Relaxed structures: Zr3GaN

Films of Zr3GaN with (110) faces were cut to different thicknesses. Each has the bulk's composition, and bare surfaces. Indices refer to the conventional cell of the ordered crystal (Cmcm). The in-plane lattice was held at the bulk's, and all atoms relaxed.

The (110) surface of Zr3GaN (Cmcm), 6.4 Å film, relaxed in r2SCAN:
20
Lattice="8.8461 0 0 0 5.9577 0 0 0 18.6254" pbc="T T F"
Ga 2.212 3.928 6.721
Zr 4.837 5.156 6.692
Zr 8.432 5.156 6.692
Zr 6.635 1.502 7.647
N 4.454 0.902 7.781
N 8.815 0.902 7.781
Zr 2.212 0.465 7.964
Ga 6.635 4.114 8.438
Zr 0.45 2.886 8.737
Zr 3.973 2.886 8.737
Zr 4.873 0.013 9.889
Zr 8.396 0.013 9.889
Ga 2.212 4.742 10.188
Zr 6.635 2.434 10.661
N 0.031 1.996 10.845
N 4.392 1.996 10.845
Zr 2.212 1.397 10.978
Zr 0.414 3.701 11.934
Zr 4.009 3.701 11.934
Ga 6.635 4.928 11.904

The (110) surface of Zr3GaN (Cmcm), 6.4 Å film, relaxed in PBEsol:
20
Lattice="8.7866 0 0 0 5.9063 0 0 0 18.6254" pbc="T T F"
Ga 2.197 3.879 6.736
Zr 4.808 5.094 6.738
Zr 8.372 5.094 6.738
Zr 6.59 1.48 7.669
N 4.423 0.909 7.794
N 8.757 0.909 7.794
Zr 2.197 0.481 7.942
Ga 6.59 4.078 8.49
Zr 0.442 2.855 8.733
Zr 3.951 2.855 8.733
Zr 4.835 0.019 9.893
Zr 8.345 0.019 9.893
Ga 2.197 4.702 10.136
Zr 6.59 2.392 10.684
N 0.03 1.965 10.831
N 4.363 1.965 10.831
Zr 2.197 1.394 10.956
Zr 0.415 3.686 11.887
Zr 3.979 3.686 11.887
Ga 6.59 4.901 11.89

The (110) surface of Zr3GaN (Cmcm), 9.7 Å film, relaxed in r2SCAN:
30
Lattice="8.8461 0 0 0 5.9577 0 0 0 21.8474" pbc="T T F"
Zr 4.871 5.13 6.67
Zr 8.398 5.13 6.67
Ga 2.212 3.908 6.862
Zr 6.635 1.522 7.563
N 4.472 0.896 7.745
N 8.797 0.896 7.745
Zr 2.212 0.545 7.828
Ga 6.635 4.093 8.452
Zr 0.42 2.845 8.837
Zr 4.003 2.845 8.837
Zr 4.888 0.037 9.795
Zr 8.381 0.037 9.795
Ga 2.212 4.745 10.002
Zr 6.635 2.503 10.773
N 0 1.932 10.924
N 4.423 1.932 10.924
Zr 2.212 1.362 11.074
Ga 6.635 5.078 11.846
Zr 0.465 3.828 12.052
Zr 3.958 3.828 12.052
Zr 4.843 1.02 13.01
Zr 8.426 1.02 13.01
Ga 2.212 5.729 13.395
Zr 6.635 3.319 14.019
N 0.049 2.969 14.102
N 4.374 2.969 14.102
Zr 2.212 2.343 14.284
Ga 6.635 5.915 14.985
Zr 0.448 4.693 15.178
Zr 3.975 4.693 15.178

The (110) surface of Zr3GaN (Cmcm), 9.7 Å film, relaxed in PBEsol:
30
Lattice="8.7866 0 0 0 5.9063 0 0 0 21.8474" pbc="T T F"
Zr 4.83 5.064 6.731
Zr 8.35 5.064 6.731
Ga 2.197 3.857 6.891
Zr 6.59 1.505 7.604
Zr 2.197 0.544 7.846
N 4.435 0.899 7.765
N 8.744 0.899 7.765
Ga 6.59 4.062 8.509
Zr 0.412 2.813 8.852
Zr 3.982 2.813 8.852
Zr 4.853 0.04 9.807
Zr 8.326 0.04 9.807
Ga 2.197 4.709 10.011
Zr 6.59 2.465 10.783
N 0 1.916 10.924
N 4.393 1.916 10.924
Zr 2.197 1.367 11.065
Ga 6.59 5.028 11.837
Zr 0.46 3.791 12.04
Zr 3.933 3.791 12.04
Zr 4.805 1.018 12.996
Zr 8.375 1.018 12.996
Ga 2.197 5.676 13.338
Zr 6.59 3.287 14.001
N 0.042 2.932 14.083
N 4.351 2.932 14.083
Zr 2.197 2.327 14.244
Ga 6.59 5.881 14.956
Zr 0.436 4.674 15.117
Zr 3.957 4.674 15.117

The (110) surface of Zr3GaN (Cmcm), 12.9 Å film, relaxed in r2SCAN:
40
Lattice="8.8461 0 0 0 5.9577 0 0 0 25.0694" pbc="T T F"
Zr 4.858 5.125 6.656
Zr 8.411 5.125 6.656
Ga 2.212 3.898 6.839
Zr 6.635 1.516 7.528
N 4.468 0.895 7.721
N 8.802 0.895 7.721
Zr 2.212 0.52 7.853
Ga 6.635 4.097 8.432
Zr 0.404 2.841 8.799
Zr 4.019 2.841 8.799
Zr 4.878 0.028 9.77
Zr 8.391 0.028 9.77
Ga 2.212 4.696 10.052
Zr 6.635 2.487 10.724
N 4.429 1.926 10.902
N 8.84 1.926 10.902
Zr 2.212 1.389 11.011
Ga 6.635 5.08 11.799
Zr 0.43 3.801 12.114
Zr 3.993 3.801 12.114
Zr 4.853 1.03 12.956
Zr 8.416 1.03 12.956
Ga 2.212 5.708 13.271
Zr 6.635 3.442 14.058
N 0.006 2.905 14.167
N 4.417 2.905 14.167
Zr 2.212 2.344 14.345
Ga 6.635 0.135 15.018
Zr 0.455 4.803 15.3
Zr 3.968 4.803 15.3
Zr 4.827 1.99 16.271
Zr 8.442 1.99 16.271
Ga 2.212 0.734 16.638
Zr 6.635 4.311 17.217
N 0.044 3.936 17.349
N 4.379 3.936 17.349
Zr 2.212 3.315 17.542
Ga 6.635 0.933 18.23
Zr 0.435 5.664 18.414
Zr 3.988 5.664 18.414

The (110) surface of Zr3GaN (Cmcm), 12.9 Å film, relaxed in PBEsol:
40
Lattice="8.7866 0 0 0 5.9063 0 0 0 25.0694" pbc="T T F"
Zr 4.82 5.062 6.733
Zr 8.36 5.062 6.733
Ga 2.197 3.853 6.886
Zr 6.59 1.503 7.589
N 4.434 0.9 7.763
N 8.745 0.9 7.763
Zr 2.197 0.526 7.885
Ga 6.59 4.072 8.504
Zr 0.399 2.813 8.836
Zr 3.994 2.813 8.836
Zr 4.846 0.032 9.803
Zr 8.334 0.032 9.803
Ga 2.197 4.665 10.077
Zr 6.59 2.454 10.746
N 4.398 1.915 10.919
N 8.782 1.915 10.919
Zr 2.197 1.387 11.021
Ga 6.59 5.028 11.805
Zr 0.429 3.766 12.121
Zr 3.965 3.766 12.121
Zr 4.822 1.023 12.948
Zr 8.358 1.023 12.948
Ga 2.197 5.668 13.265
Zr 6.59 3.402 14.048
N 0.004 2.874 14.15
N 4.389 2.874 14.15
Zr 2.197 2.335 14.323
Ga 6.59 0.124 14.993
Zr 0.453 4.758 15.266
Zr 3.94 4.758 15.266
Zr 4.793 1.976 16.233
Zr 8.387 1.976 16.233
Ga 2.197 0.717 16.565
Zr 6.59 4.264 17.184
N 0.041 3.89 17.307
N 4.352 3.89 17.307
Zr 2.197 3.287 17.481
Ga 6.59 0.936 18.183
Zr 0.427 5.634 18.336
Zr 3.967 5.634 18.336
